Relaxed crystal structures

Ti3Ge2O10 (Cmm2), relaxed in HSE06:
{"group": "Cmm2", "cell": {"a": 6.388, "b": 6.374, "c": 14.593}, "sites": [["Ti", "2a", 0, 0, 0], ["Ti", "2a", 0, 0, 0.203], ["Ti", "2a", 0, 0, 0.4019], ["Ti", "2a", 0, 0, 0.6008], ["Ti", "2b", 0, 0.5, 0.1012], ["Ti", "2b", 0, 0.5, 0.702], ["Ge", "2a", 0, 0, 0.8023], ["Ge", "2b", 0, 0.5, 0.3031], ["Ge", "2b", 0, 0.5, 0.5003], ["Ge", "2b", 0, 0.5, 0.8996], ["O", "4d", 0.3098, 0, 0.4017], ["O", "4d", 0.3074, 0, 0.2053], ["O", "4d", 0.308, 0, 0.5979], ["O", "4d", 0.3082, 0, 0.9979], ["O", "4d", 0.303, 0, 0.803], ["O", "4e", 0, 0.1992, 0.3025], ["O", "4e", 0, 0.1992, 0.5016], ["O", "4e", 0, 0.1972, 0.8987], ["O", "4e", 0, 0.1947, 0.1011], ["O", "4e", 0, 0.1915, 0.7047]]}

Ti3Po2O10 (P-4m2), relaxed in HSE06:
{"group": "P-4m2", "cell": {"a": 3.642, "c": 12.973}, "sites": [["Ti", "1a", 0, 0, 0], ["Ti", "2g", 0, 0.5, 0.193], ["Po", "2g", 0, 0.5, 0.6055], ["O", "2g", 0, 0.5, 0.0371], ["O", "2e", 0, 0, 0.1572], ["O", "2f", 0.5, 0.5, 0.2272], ["O", "2g", 0, 0.5, 0.352], ["O", "1c", 0.5, 0.5, 0.5], ["O", "1d", 0, 0, 0.5]]}

Ge2Po3O10 (P-1), relaxed in HSE06:
{"group": "P-1", "cell": {"a": 6.629, "b": 6.782, "c": 4.977, "alpha": 71.19, "beta": 71.73, "gamma": 78.25}, "sites": [["Po", "1a", 0, 0, 0], ["Po", "2i", 0.3949, 0.2292, 0.2539], ["Ge", "2i", 0.1913, 0.6366, 0.5801], ["O", "2i", 0.3944, 0.5732, 0.7685], ["O", "2i", 0.9683, 0.7478, 0.8116], ["O", "2i", 0.1805, 0.3939, 0.533], ["O", "2i", 0.2504, 0.8227, 0.2365], ["O", "2i", 0.6796, -0.0102, 0.3336]]}

Ti3O4(TeO3)2 (P-1), relaxed in HSE06:
{"group": "P-1", "cell": {"a": 6.482, "b": 6.529, "c": 4.873, "alpha": 68.17, "beta": 71.89, "gamma": 85.09}, "sites": [["Ti", "1a", 0, 0, 0], ["Te", "2i", 0.3928, 0.2288, 0.2784], ["Ti", "2i", 0.1178, 0.6164, 0.6495], ["O", "2i", 0.3926, 0.604, 0.707], ["O", "2i", -0.0331, 0.7081, 0.9789], ["O", "2i", 0.1845, 0.4365, 0.3766], ["O", "2i", 0.1316, 0.8686, 0.3233], ["O", "2i", 0.6916, 0.9619, 0.3011]]}

Ti3Po2O10 (P-1), relaxed in HSE06:
{"group": "P-1", "cell": {"a": 6.363, "b": 6.507, "c": 4.829, "alpha": 67.85, "beta": 73.85, "gamma": 85.3}, "sites": [["Ti", "1a", 0, 0, 0], ["Po", "2i", 0.3855, 0.2175, 0.237], ["Ti", "2i", 0.1279, 0.6055, 0.6465], ["O", "2i", 0.3889, 0.58, 0.7513], ["O", "2i", 0.9577, 0.7132, 0.969], ["O", "2i", 0.1757, 0.4338, 0.3872], ["O", "2i", 0.1534, 0.8711, 0.3165], ["O", "2i", 0.6912, 0.9651, 0.2956]]}

Ti2Po3O10 (P-1), relaxed in HSE06:
{"group": "P-1", "cell": {"a": 6.549, "b": 6.749, "c": 5.021, "alpha": 66.51, "beta": 74.64, "gamma": 84.8}, "sites": [["Po", "1a", 0, 0, 0], ["Po", "2i", 0.3889, 0.227, 0.2549], ["Ti", "2i", 0.128, 0.598, 0.6551], ["O", "2i", 0.3866, 0.5731, 0.7666], ["O", "2i", 0.9564, 0.6944, 0.9575], ["O", "2i", 0.1667, 0.4153, 0.4249], ["O", "2i", 0.1775, 0.861, 0.3511], ["O", "2i", 0.6617, 0.9644, 0.2957]]}

Ti3Po2O10 (P1), relaxed in r2SCAN:
{"group": "P1", "cell": {"a": 3.846, "b": 3.784, "c": 12.741, "alpha": 91.55, "beta": 88.93, "gamma": 88.74}, "sites": [["Ti", "1a", 0, 0, 0], ["Ti", "1a", 0.9288, 0.5104, 0.1841], ["Ti", "1a", 0.4852, 0.9756, 0.8158], ["Po", "1a", 0.8032, 0.4394, 0.6153], ["Po", "1a", 0.3456, 0.8455, 0.397], ["O", "1a", -0.0162, 0.5001, 0.0251], ["O", "1a", 0.4958, -0.0058, 0.9666], ["O", "1a", -0.0196, 0.0138, 0.1522], ["O", "1a", 0.0078, -0.0177, 0.8399], ["O", "1a", 0.4757, 0.5422, 0.208], ["O", "1a", 0.5245, 0.4757, 0.7773], ["O", "1a", -0.0254, 0.5136, 0.34], ["O", "1a", 0.5431, -0.0352, 0.6573], ["O", "1a", 0.4251, 0.4435, 0.5031], ["O", "1a", 0.9375, 0.9537, 0.5006]]}

Ti3Po2O10 (Pbcn), relaxed in HSE06:
{"group": "Pbcn", "cell": {"a": 24.39, "b": 5.45, "c": 5.202}, "sites": [["Ti", "4c", 0, 0.3311, 0.25], ["Ti", "8d", 0.2043, 0.3371, 0.3729], ["Po", "8d", 0.1027, 0.2123, 0.8057], ["O", "8d", 0.0535, 0.0919, 0.1469], ["O", "8d", 0.0446, 0.4259, 0.5452], ["O", "8d", 0.1513, 0.094, 0.4763], ["O", "8d", 0.1593, 0.4321, 0.0949], ["O", "8d", 0.2555, 0.1337, 0.2196]]}

Ti3Po2O10 (P-1), relaxed in HSE06:
{"group": "P-1", "cell": {"a": 12.235, "b": 11.27, "c": 5.168, "alpha": 94.4, "beta": 88.06, "gamma": 84.19}, "sites": [["Ti", "2i", 0.0618, 0.041, 0.7526], ["Po", "2i", 0.5214, 0.2419, 0.7366], ["Po", "2i", 0.8946, 0.4361, 0.767], ["Po", "2i", 0.2754, 0.641, 0.7404], ["Po", "2i", 0.6695, 0.8311, 0.7526], ["Ti", "2i", 0.0337, 0.2582, 0.2769], ["Ti", "2i", 0.4287, 0.4663, 0.2452], ["Ti", "2i", 0.8309, 0.6749, 0.2307], ["Ti", "2i", 0.2159, 0.8752, 0.2141], ["Ti", "2i", 0.6498, 0.0575, 0.2749], ["O", "2i", 1.0081, 0.1104, 0.0855], ["O", "2i", 0.3969, 0.3209, 0.1076], ["O", "2i", 0.7994, 0.5122, 0.1098], ["O", "2i", 0.1753, 0.7172, 0.1052], ["O", "2i", 0.6009, 0.9261, 0.1247], ["O", "2i", 0.0862, 0.9376, 0.4024], ["O", "2i", 0.5031, 0.1297, 0.3992], ["O", "2i", 0.8891, 0.3104, 0.399], ["O", "2i", 0.2883, 0.522, 0.3943], ["O", "2i", 0.6992, 0.7233, 0.3843], ["O", "2i", 0.0984, 0.1753, 0.5975], ["O", "2i", 0.5116, 0.3962, 0.5313], ["O", "2i", 0.9221, 0.6116, 0.4887], ["O", "2i", 0.3162, 0.7843, 0.4583], ["O", "2i", 0.7076, 1.005, 0.5893], ["O", "2i", 0.1955, 0.9672, 0.9003], ["O", "2i", 0.6476, 0.1724, 1.0154], ["O", "2i", 0.0217, 0.3733, 1.0104], ["O", "2i", 0.4216, 0.5751, 0.9809], ["O", "2i", 0.8183, 0.7557, 0.9114]]}

Ti3Po2O10 (C2/c), relaxed in r2SCAN:
{"group": "C2/c", "cell": {"a": 24.849, "b": 5.431, "c": 5.285, "beta": 89.06}, "sites": [["Ti", "4e", 0, 0.331, 0.25], ["Ti", "8f", 0.2019, 0.347, 0.364], ["Po", "8f", 0.1009, 0.2105, 0.7932], ["O", "8f", 0.0524, 0.0909, 0.1431], ["O", "8f", 0.0439, 0.4242, 0.5416], ["O", "8f", 0.1484, 0.0968, 0.4661], ["O", "8f", 0.158, 0.4295, 0.0799], ["O", "8f", 0.2564, 0.1141, 0.3084]]}

Ti3Po2O10 (Pbcn), relaxed in r2SCAN:
{"group": "Pbcn", "cell": {"a": 24.658, "b": 5.546, "c": 5.187}, "sites": [["Ti", "4c", 0, 0.3376, 0.25], ["Ti", "8d", 0.0894, 0.1669, 0.7487], ["Po", "8d", 0.1892, 0.2938, 0.2012], ["O", "8d", 0.0501, 0.1317, 0.0942], ["O", "8d", 0.0408, 0.3725, 0.5778], ["O", "8d", 0.1349, 0.0672, 0.4701], ["O", "8d", 0.1403, 0.4084, 0.8491], ["O", "8d", 0.2357, 0.4139, 0.5238]]}

Ti3Po2O10 (C2/c), relaxed in r2SCAN:
{"group": "C2/c", "cell": {"a": 25.145, "b": 5.534, "c": 5.203, "beta": 95.37}, "sites": [["Ti", "4e", 0, 0.337, 0.25], ["Ti", "8f", 0.0881, 0.1701, 0.7918], ["Po", "8f", 0.186, 0.2965, 0.3003], ["O", "8f", 0.0497, 0.1321, 0.117], ["O", "8f", 0.0398, 0.3711, 0.5962], ["O", "8f", 0.1331, 0.0708, 0.5307], ["O", "8f", 0.1365, 0.4138, 0.9145], ["O", "8f", 0.2291, 0.405, 0.6477]]}

Ti3Po2O10 (Pbcn), relaxed in HSE06:
{"group": "Pbcn", "cell": {"a": 24.716, "b": 5.519, "c": 5.179}, "sites": [["Ti", "4c", 0, 0.3381, 0.25], ["Ti", "8d", 0.089, 0.1639, 0.7449], ["Po", "8d", 0.1885, 0.2998, 0.2017], ["O", "8d", 0.0498, 0.1321, 0.0946], ["O", "8d", 0.0404, 0.3721, 0.578], ["O", "8d", 0.1335, 0.0687, 0.4669], ["O", "8d", 0.14, 0.4086, 0.8465], ["O", "8d", 0.234, 0.4123, 0.525]]}
